Relaxed structures: In0.1875Al0.125Ga0.6875As0.875Sb0.125/In0.4375Al0.125Ga0.4375As on GaAs(001)

Each layer is strained to the substrate's lattice, and an alloy is one quasirandom cell.

Bulk In0.4375Al0.125Ga0.4375As, strained in its (001) plane (2 Al, 16 As, 7 Ga and 7 In atoms), relaxed in r2SCAN+rVV10:
32
Lattice="7.9917 0 0 0 7.9917 0 0 0 12.0545" pbc="T T T"
Al 0.038 4.033 0.686
Ga 3.957 4.033 0.693
In 0.044 7.953 0.703
In 3.955 7.952 0.705
As 5.987 4 2.041
As 2.007 4.102 2.171
As 5.994 0.007 2.266
As 2 7.888 2.391
In 2.023 2.059 3.799
In 5.964 2.07 3.794
Ga 2.021 5.932 3.799
In 5.968 5.93 3.789
As 0.099 5.885 5.271
As 7.989 2.107 5.387
As 3.894 5.974 5.369
As 3.992 2.002 5.485
Ga 0.04 4.032 6.828
Ga 3.966 4.022 6.837
In 0.029 7.958 6.829
Ga 3.952 7.953 6.846
As 6.002 4.106 8.181
As 2.001 3.999 8.293
As 5.897 7.888 8.31
As 2.08 0.002 8.42
Ga 2.015 2.047 9.773
In 5.983 2.047 9.765
Al 5.982 5.948 9.757
Ga 2.013 5.95 9.767
As -0.001 5.899 11.16
As 3.999 5.89 11.183
As 0.109 2.088 11.276
As 3.893 2.095 11.298

A superlattice of the two layers (5 Al, 45 As, 26 Ga, 17 In and 3 Sb atoms), relaxed in r2SCAN:
96
Lattice="7.9917 0 0 0 7.9917 0 0 0 35.8493" pbc="T T T"
Ga 7.98 4.007 0.743
Ga 4.026 4.046 0.822
Ga 0 7.984 0.763
In 4.018 7.951 0.784
As 1.967 4.072 2.123
As 6.048 4.015 2.24
As 6.114 0.015 2.325
As 1.897 7.919 2.257
Ga 1.875 5.942 3.638
Ga 6.058 2.039 3.733
In 1.978 2.054 3.723
Ga 6.129 5.988 3.687
Sb 3.982 5.898 5.103
As 4.1 2.14 5.181
As 0.027 5.956 5.223
As 7.931 2.013 5.304
Ga 0.047 7.962 6.643
In 3.889 0.087 6.696
Ga 7.984 3.999 6.717
Al 4.017 3.936 6.799
As 1.973 3.971 8.165
As 6.028 3.985 8.191
As 1.864 0.007 8.274
Sb 6.068 7.979 8.284
Ga 1.954 5.951 9.633
Al 1.952 2.023 9.651
Ga 6.046 2.106 9.733
Ga 6.021 5.863 9.718
As 3.98 2.091 11.032
As 3.982 5.89 11.022
As 7.989 5.958 11.141
As 0.024 2.024 11.153
Ga 7.966 0.002 12.536
Ga 3.992 3.999 12.538
Ga 0.004 3.987 12.57
In 4.027 7.977 12.556
As 1.997 4.045 13.926
As 6 3.968 13.978
As 1.889 7.917 14.009
As 6.106 0.029 14.114
Ga 1.894 5.948 15.402
Ga 6.094 5.948 15.404
In 1.991 2.018 15.522
Ga 6.023 2.049 15.534
As 0.001 5.862 16.914
Sb 3.992 5.948 16.888
As 4.087 2.073 17.024
As 7.918 2.094 17.061
Al 0.002 4.021 18.519
Ga 4.001 3.966 18.526
In 0.003 7.93 18.49
In 4.004 0.052 18.618
As 5.991 4.016 19.911
As 2.01 4.06 19.956
As 6.037 0.003 20.155
As 1.967 7.911 20.184
In 1.996 2.057 21.627
In 5.985 2.082 21.643
Ga 2.027 5.927 21.565
In 5.963 5.929 21.657
As 0.126 5.876 23.077
As 0.001 2.111 23.239
As 3.868 5.974 23.178
As 3.983 2 23.288
Ga 3.959 4.018 24.637
In 0.03 7.942 24.639
Ga 3.944 7.955 24.646
Ga 0.047 4.043 24.652
As 5.994 4.113 25.979
As 2.007 4.004 26.099
As 5.887 7.887 26.105
As 2.084 0.003 26.219
Ga 2.019 2.049 27.56
In 5.973 2.049 27.556
Ga 2.02 5.956 27.56
Al 5.97 5.953 27.55
As 7.99 5.914 28.928
As 0.111 2.081 29.042
As 3.995 5.886 28.98
As 3.884 2.109 29.094
Al 0.041 4.035 30.474
In 0.058 7.957 30.534
In 3.94 7.956 30.533
Ga 3.942 4.041 30.557
As 6.018 3.997 31.836
As 1.959 4.121 32.006
As 5.992 0.028 32.06
As 2.003 7.881 32.236
In 6.02 5.941 33.547
In 1.996 2.07 33.612
In 6.004 2.081 33.59
Ga 1.976 5.934 33.666
As 3.949 5.879 35.085
As 7.986 2.006 35.243
As 4.011 2.119 35.22
As 0.048 5.986 35.17
